Relaxed surfaces of GeIn2CdP4 (I-4)

Miller indices refer to the conventional cell with roughly a = 5.8 Å, c = 11.5 Å. A slab's termination, or an adsorbate's site, needn't be the most stable one. Unless it was free, the lattice is the bulk crystal's, which may come from another functional.

A (102) slab (5 Cd, 5 Ge, 10 In and 20 P atoms), relaxed in r2SCAN+rVV10 with the first 8 atoms held:
40
Lattice="5.7489 0 0 0 16.2869 0 0 0 22.7558" pbc="T T F"
P 1.337 0.032 11.262
Cd 2.874 2.042 11.378
P 1.537 4.195 11.352
Ge 2.874 6.114 11.378
P 1.538 8.034 11.403
In 2.874 10.186 11.378
In 2.874 14.258 11.378
P 1.337 12.196 11.494
P 1.271 4.071 6.951
P 1.487 12.056 7.015
P 1.276 8.402 7.099
P 1.104 16.26 7.278
Cd 2.434 6.196 7.617
In 2.523 14.221 7.737
In 2.508 2.072 7.751
Ge 2.467 10.179 7.802
In 0.095 4.112 9.197
P 4.248 10.225 9.241
Cd 0.087 12.217 9.227
Ge 5.737 0.006 9.326
In 5.738 8.111 9.329
P 4.439 14.346 9.335
P 4.457 1.95 9.379
P 4.209 6.069 9.428
P 4.254 6.202 13.287
In 5.73 4.134 13.395
P 4.444 10.281 13.393
P 4.284 2.024 13.498
Ge 0.002 12.229 13.461
P 4.387 14.137 13.455
In 0.035 16.241 13.484
Cd 0.151 8.175 13.607
Ge 2.498 2.059 14.892
In 2.485 10.19 15.045
In 2.497 6.123 15.078
Cd 2.473 14.23 15.089
P 1.028 12.209 15.529
P 1.442 0.213 15.614
P 1.36 3.908 15.602
P 1.35 8.136 15.913

A (100) slab (4 Cd, 4 Ge, 8 In and 16 P atoms), relaxed in r2SCAN+rVV10:
32
Lattice="5.7489 0 0 0 11.5352 0 0 0 26.0792" pbc="T T F"
P 3.592 9.252 7.178
P 2.118 7.632 7.409
Cd 5.68 8.541 8.535
In 4.909 3.831 8.596
In 3.178 10.944 8.998
Ge 2.708 6.225 9.101
P 1.471 4.462 9.944
P 4.548 1.336 9.975
P 4.41 7.148 10.292
P 1.184 10.048 10.288
Cd 2.912 2.802 11.356
Ge 5.687 0.007 11.56
In 2.85 8.647 11.675
In 0.121 5.688 11.777
P 1.322 1.403 12.804
P 4.449 10.104 12.986
P 4.174 4.336 13.093
P 1.553 7.17 13.275
In 2.753 11.456 14.302
In 0.025 2.879 14.405
Ge 2.937 5.775 14.519
Cd 5.712 8.569 14.724
P 4.213 1.38 15.787
P 1.691 4.28 15.791
P 4.076 7.103 16.104
P 1.404 10.229 16.136
Ge 0.167 0.457 16.979
In 5.446 5.177 17.082
Cd 2.943 2.773 17.545
In 3.715 9.599 17.483
P 0.757 1.864 18.671
P 5.032 3.485 18.902

A (102) slab (10 Cd, 10 Ge, 20 In and 40 P atoms), relaxed in r2SCAN+rVV10 with the first 32 atoms held:
80
Lattice="5.7489 0 0 0 32.5737 0 0 0 24.5592" pbc="T T F"
P 1.337 0.032 11.262
P 1.337 16.319 11.262
Cd 2.874 2.042 11.378
P 1.537 4.195 11.352
Ge 2.874 6.114 11.378
P 1.538 8.034 11.403
In 2.874 10.186 11.378
In 2.874 14.258 11.378
Cd 2.874 18.329 11.378
P 1.537 20.482 11.352
Ge 2.874 22.401 11.378
P 1.538 24.321 11.403
In 2.874 26.473 11.378
In 2.874 30.544 11.378
P 1.337 12.196 11.494
P 1.337 28.483 11.494
P 4.211 6.146 13.298
P 4.211 22.433 13.298
In 0 0.013 13.413
In 0 4.085 13.413
Cd 0 8.157 13.413
P 4.412 10.309 13.387
Ge 0 12.228 13.413
P 4.412 14.148 13.439
In 0 16.3 13.413
In 0 20.372 13.413
Cd 0 24.443 13.413
P 4.412 26.596 13.387
Ge 0 28.515 13.413
P 4.412 30.435 13.439
P 4.212 2.023 13.53
P 4.212 18.31 13.53
P 1.261 4.097 6.957
P 1.482 12.069 7.009
P 1.216 24.781 7.017
P 1.437 28.428 7.007
P 1.271 8.417 7.079
P 1.087 0.016 7.27
P 1.067 16.264 7.26
Cd 2.432 6.222 7.619
In 2.517 14.245 7.721
Ge 2.474 26.566 7.71
In 2.511 30.573 7.734
In 2.505 2.108 7.756
Ge 2.466 10.192 7.79
Cd 2.775 23.12 7.847
In 2.307 18.405 7.973
In 0.33 20.232 9.121
In 0.091 4.128 9.209
P 4.241 10.227 9.238
Cd 0.091 12.215 9.229
P 4.213 26.508 9.206
Ge 5.733 0.023 9.327
In 0 8.123 9.316
P 4.422 14.329 9.324
Ge 5.715 16.27 9.327
P 4.459 18.244 9.333
In 0.006 24.415 9.334
Cd 0.07 28.508 9.252
P 4.427 30.646 9.325
P 4.452 1.962 9.383
P 4.207 6.083 9.429
P 4.379 22.234 9.423
Ge 2.441 2.045 14.942
In 2.422 10.184 15.01
In 2.414 26.443 15.015
Cd 2.468 30.515 15.046
In 2.425 6.142 15.064
Cd 2.492 14.227 15.203
In 2.479 22.364 15.261
P 0.992 12.217 15.507
P 1.576 16.671 15.47
P 1.532 19.95 15.461
P 1.013 28.502 15.487
P 1.381 0.183 15.586
P 1.328 3.909 15.64
Ge 3.366 18.322 15.703
P 1.214 8.144 15.786
P 1.191 24.417 15.772
P 0.553 18.304 16.63

A (102) slab (10 Cd, 10 Ge, 20 In and 40 P atoms), relaxed in r2SCAN+rVV10 with the first 32 atoms held:
80
Lattice="5.7489 0 0 0 32.5737 0 0 0 24.5592" pbc="T T F"
P 1.337 0.032 11.262
P 1.337 16.319 11.262
Cd 2.874 2.042 11.378
P 1.537 4.195 11.352
Ge 2.874 6.114 11.378
P 1.538 8.034 11.403
In 2.874 10.186 11.378
In 2.874 14.258 11.378
Cd 2.874 18.329 11.378
P 1.537 20.482 11.352
Ge 2.874 22.401 11.378
P 1.538 24.321 11.403
In 2.874 26.473 11.378
In 2.874 30.544 11.378
P 1.337 12.196 11.494
P 1.337 28.483 11.494
P 4.211 6.146 13.298
P 4.211 22.433 13.298
In 0 0.013 13.413
In 0 4.085 13.413
Cd 0 8.157 13.413
P 4.412 10.309 13.387
Ge 0 12.228 13.413
P 4.412 14.148 13.439
In 0 16.3 13.413
In 0 20.372 13.413
Cd 0 24.443 13.413
P 4.412 26.596 13.387
Ge 0 28.515 13.413
P 4.412 30.435 13.439
P 4.212 2.023 13.53
P 4.212 18.31 13.53
P 1.261 4.091 6.957
P 1.483 12.065 7.011
P 1.204 24.767 7.026
P 1.437 28.418 7.007
P 1.274 8.412 7.08
P 1.087 0.009 7.27
P 1.075 16.258 7.261
Cd 2.433 6.215 7.618
In 2.52 14.238 7.723
Ge 2.456 26.551 7.727
In 2.509 30.564 7.738
In 2.504 2.101 7.755
Ge 2.465 10.188 7.793
Cd 2.708 23.061 7.881
In 2.339 18.376 7.994
In 0.381 20.268 9.075
In 0.09 4.124 9.209
P 4.243 10.227 9.238
Cd 0.088 12.218 9.229
P 4.209 26.507 9.208
Ge 5.733 0.02 9.326
In 0 8.121 9.316
P 4.424 14.335 9.327
Ge 5.718 16.28 9.325
P 4.495 18.269 9.348
In 5.734 24.405 9.338
Cd 0.071 28.505 9.25
P 4.427 30.642 9.326
P 4.451 1.959 9.382
P 4.207 6.082 9.429
P 4.366 22.222 9.437
Ge 2.442 2.045 14.942
In 2.424 10.183 15.012
In 2.415 26.446 15.014
Cd 2.468 30.516 15.045
In 2.425 6.14 15.064
Cd 2.484 14.226 15.197
In 2.469 22.374 15.249
P 0.989 12.216 15.508
P 1.557 16.687 15.497
P 1.531 19.94 15.476
P 1.013 28.502 15.488
P 1.38 0.183 15.586
P 1.327 3.91 15.641
Ge 3.371 18.321 15.689
P 1.214 8.145 15.785
P 1.188 24.422 15.779
P 0.517 18.31 16.644

A (110) slab (3 Cd, 3 Ge, 6 In and 12 P atoms), relaxed in r2SCAN+rVV10 with the first 8 atoms held:
24
Lattice="7.0562 0 0 -2.3724 6.6455 0 0 0 24.6851" pbc="T T F"
P 3.468 2.529 11.255
Cd 3.528 0 11.397
In -1.186 3.323 11.397
P -1.246 5.851 11.539
Ge 0 0 13.429
P -0.037 2.339 13.429
In 2.342 3.323 13.429
P 2.468 5.894 13.43
P -1.415 5.979 6.993
P 3.314 2.628 7.35
In 3.144 0.154 7.749
Cd 5.62 3.601 7.716
Ge 2.356 3.316 9.31
In -2.333 6.619 9.262
P 0.135 2.548 9.378
P 2.336 5.664 9.362
P -1.226 5.817 15.304
In 3.535 0.003 15.493
P 3.502 2.549 15.628
Cd -1.093 3.281 15.566
In 6.767 0.239 17.066
Ge 2.008 3.501 17.054
P 2.179 5.709 17.712
P 0.071 2.642 17.859

A (121) slab (5 Cd, 5 Ge, 10 In and 20 P atoms), relaxed in r2SCAN+rVV10 with the first 14 atoms held:
40
Lattice="7.0562 0 0 -0.0304 10.7652 0 0 0 26.468" pbc="T T F"
Cd 1.156 9.991 11.122
P 2.216 3.766 11.465
Ge 0 3.07 11.75
P 1.215 7.703 12.209
In 5.87 6.914 12.377
P 0.037 0.904 12.634
In 4.684 10.759 13.004
P 5.93 4.52 13.201
Cd 3.528 3.838 13.632
P 4.557 8.378 13.975
Ge 2.342 7.682 14.259
P 3.588 1.549 14.718
In 1.186 0.761 14.887
P 2.379 5.516 15.143
P 3.321 10.036 7.306
P 2.701 1.398 7.483
In 1.423 8.434 7.861
P 1.507 5.984 7.977
In 0.399 1.459 8.517
Cd 6.281 5.662 8.872
P 6.736 9.869 8.945
Ge 4.497 9.359 9.303
P 5.962 3.187 9.65
In 3.537 2.266 9.802
P 4.632 7.117 10.078
In 2.268 6.137 10.435
P 3.53 10.745 10.838
In -0.013 4.607 15.479
P 1.156 9.122 15.662
Cd 5.758 8.627 16.263
P 6.828 2.199 16.45
Ge 4.58 1.486 16.849
P 5.985 6.251 17.172
In 3.655 5.244 17.45
In 2.695 8.951 17.676
P 4.797 10.246 18.003
Cd 1.341 2.842 18.268
P 3.794 2.928 18.489
Ge 0.575 5.502 18.638
P 2.344 6.856 19.061
